Relaxed surfaces of LiP4Ga3Sn (P3m1)

Miller indices refer to the conventional cell with roughly a = 3.8 Å, c = 14.6 Å. A slab's termination, or an adsorbate's site, needn't be the most stable one. Unless it was free, the lattice is the bulk crystal's, which may come from another functional.

A (0001) slab (3 Ga, 1 Li, 4 P and 1 Sn atoms), relaxed in r2SCAN+rVV10 with the first 4 atoms held:
9
Lattice="3.833 0 0 -1.9165 3.3195 0 0 0 26.5478" pbc="T T F"
P 1.917 1.107 11.844
Ga 0 0 12.622
P 0 0 14.986
Ga 0 2.213 15.763
Li 0 0 7.404
P 0 2.213 8.541
Ga 1.917 1.107 9.531
P 0 2.213 18.074
Sn 1.917 1.107 19.423

A (11-20) slab (18 Ga, 6 Li, 24 P and 6 Sn atoms), relaxed in r2SCAN+rVV10:
54
Lattice="6.639 0 0 0 14.8051 0 0 0 23.8626" pbc="T T F"
P 2.065 11.067 6.803
P 4.344 4.818 6.914
P 6.519 7.957 6.913
Sn 4.269 12.301 7.096
P 2.361 1.352 7.214
Ga 6.364 5.73 7.55
Ga 1.894 8.888 7.541
Ga 4.214 2.61 7.594
Li 0.396 14.766 7.558
Ga 3.357 5.535 8.946
Sn 1.116 12.228 8.936
Ga 1.24 2.368 9.014
Ga 5.553 8.648 8.959
P 5.491 10.998 8.975
P 5.655 1.494 9.053
P 1.16 4.729 9.066
P 3.33 7.894 9.063
Li 3.417 0.153 9.203
P 4.457 4.783 10.92
P 0.008 7.893 10.929
P 2.204 11.014 10.944
Li 0.101 0.079 11.041
P 2.29 1.547 11.011
Ga 4.512 2.427 10.976
Ga 0.045 5.527 11.001
Ga 2.228 8.653 11.015
Sn 4.427 12.296 10.962
Li 3.42 0.079 12.822
Ga 5.547 8.653 12.848
P 5.61 1.547 12.852
Ga 1.192 2.427 12.886
P 1.137 4.783 12.942
Ga 3.365 5.527 12.861
P 3.327 7.893 12.934
P 5.524 11.014 12.918
Sn 1.108 12.296 12.9
Li 0.097 0.153 14.66
P 2.335 1.494 14.809
Ga 4.559 2.368 14.849
P 4.479 4.729 14.797
P 0.011 7.894 14.8
Ga 0.037 5.535 14.916
Ga 2.234 8.648 14.903
P 2.172 10.998 14.887
Sn 4.435 12.228 14.926
Ga 0.895 2.61 16.269
Ga 3.045 5.73 16.313
Ga 5.214 8.888 16.322
Li 3.716 14.766 16.304
P 5.68 1.352 16.649
Sn 0.95 12.301 16.767
P 1.024 4.818 16.949
P 3.199 7.957 16.949
P 5.384 11.067 17.06

A (01-16) slab (18 Ga, 6 Li, 24 P and 6 Sn atoms), relaxed in r2SCAN+rVV10 with the first 18 atoms held:
54
Lattice="3.833 0 0 0 24.8169 0 0 0 24.7858" pbc="T T F"
Sn 0 14.466 11.101
Ga 0 22.707 11.142
P 1.917 1.961 11.23
P 1.917 21.284 11.203
Ga 0 3.313 11.266
P 1.917 7.388 11.349
Ga 0 8.739 11.386
P 1.917 12.808 11.476
Li 0 19.532 11.705
Ga 1.917 0.555 13.123
Sn 1.917 17.13 13.081
P 0 4.625 13.211
Ga 1.917 5.977 13.247
P 0 23.948 13.183
P 0 10.052 13.329
Ga 1.917 11.404 13.366
P 0 15.472 13.457
Li 1.917 22.196 13.685
P 1.917 21.361 7.023
Sn 0 8.727 7.142
P 1.917 1.941 7.194
P 1.917 7.071 7.203
P 1.917 15.925 7.269
Ga 0 17.107 7.669
Ga 0 22.474 7.663
Ga 0 3.066 7.833
Li 0 14.224 7.781
Sn 1.917 11.72 9.104
Ga 1.917 20.159 9.067
Ga 1.917 0.687 9.201
Ga 1.917 6.136 9.321
P 0 18.756 9.267
P 0 24.148 9.267
P 0 4.758 9.413
P 0 10.039 9.438
Li 1.917 16.937 9.829
Ga 0 3.137 15.026
Sn 0 20.111 15.147
P 1.917 1.739 15.217
P 1.917 7.359 15.182
Ga 0 8.748 15.307
P 1.917 12.754 15.319
Ga 0 14.125 15.421
P 1.917 18.347 15.378
Li 0 24.369 15.643
Ga 1.917 5.633 16.661
Ga 1.917 11.002 16.817
Ga 1.917 16.511 16.762
Sn 1.917 22.219 16.861
P 0 4.427 17.192
P 0 9.836 17.405
P 0 15.388 17.407
Li 1.917 2.732 17.454
P 0 20.772 17.692

A (11-21) slab (18 Ga, 6 Li, 24 P and 6 Sn atoms), relaxed in r2SCAN+rVV10 with the first 20 atoms held:
54
Lattice="6.639 0 0 3.3195 14.9286 0 0 0 25.3582" pbc="T T F"
Sn 7.746 11.992 10.616
Li 3.32 14.508 10.941
P 2.213 1.016 11.127
Ga 4.426 1.906 11.242
P 4.426 4.244 11.545
Ga 6.639 5.016 11.645
P 6.639 7.361 11.949
Ga 2.213 8.131 12.048
P 8.852 10.466 12.351
Sn 4.426 11.746 12.516
Li 6.639 14.262 12.842
P 5.533 0.77 13.028
Ga 1.107 1.66 13.143
P 1.107 3.998 13.446
Ga 3.32 4.77 13.546
P 3.32 7.115 13.849
Ga 5.533 7.885 13.949
P 5.533 10.22 14.251
Sn 7.746 11.5 14.417
Li 3.32 14.016 14.743
P 2.252 1.451 7.33
P 4.297 4.849 7.544
Li 3.725 14.897 7.607
Ga 4.138 2.572 7.905
P 6.493 7.931 7.925
Ga 6.334 5.64 8.262
P 8.636 11.019 8.308
Ga 8.509 8.741 8.667
Sn 4.083 12.194 9.002
Li 6.654 14.862 9.058
P 5.579 1.27 9.202
Ga 1.172 2.149 9.291
P 1.128 4.479 9.645
Ga 3.345 5.257 9.682
P 3.332 7.602 10.043
Ga 5.571 8.329 10.068
P 5.537 10.673 10.394
P 2.253 0.534 14.933
Ga 4.484 1.389 15.094
P 4.451 3.743 15.336
Ga 6.663 4.52 15.507
P 6.665 6.882 15.743
Ga 2.256 7.635 15.922
P 8.847 9.988 16.241
Sn 4.475 11.229 16.435
Li 6.873 13.852 16.427
Ga 0.802 1.465 16.517
P 5.582 0.203 16.782
Ga 3.008 4.533 16.956
Ga 5.207 7.618 17.38
P 0.979 3.572 17.456
P 3.178 6.657 17.865
Sn 7.331 11.167 17.968
P 5.338 9.677 18.365

A (0001) slab (12 Ga, 4 Li, 16 P and 4 Sn atoms), relaxed in r2SCAN+rVV10 with the first 16 atoms held:
36
Lattice="7.6661 0 0 -3.833 6.639 0 0 0 29.0851" pbc="T T F"
P 1.917 1.107 11.844
P 5.75 1.107 11.844
P 0 4.426 11.844
P 3.833 4.426 11.844
Ga 0 0 12.622
Ga 3.833 0 12.622
Ga -1.917 3.32 12.622
Ga 1.917 3.32 12.622
P 0 0 14.986
P 3.833 0 14.986
P -1.917 3.32 14.986
P 1.917 3.32 14.986
Ga 0 2.213 15.763
Ga 3.833 2.213 15.763
Ga -1.917 5.533 15.763
Ga 1.917 5.533 15.763
Li 0.007 0.004 7.476
Li 3.826 0.004 7.476
Li 1.917 3.311 7.476
P 0.009 2.208 8.576
P 3.824 2.208 8.576
P -1.917 5.543 8.576
P 1.917 5.533 8.601
Ga 1.917 1.107 9.522
Ga 5.75 1.15 9.487
Ga -0.038 4.404 9.487
Ga 3.871 4.404 9.487
P 0.028 2.197 18.091
P 3.805 2.197 18.091
P -1.917 5.565 18.091
P 1.917 5.533 18.176
Sn 5.75 1.151 19.379
Sn -0.039 4.404 19.379
Sn 3.872 4.404 19.379
Sn 1.917 1.107 19.476
Li -1.917 3.32 21.294
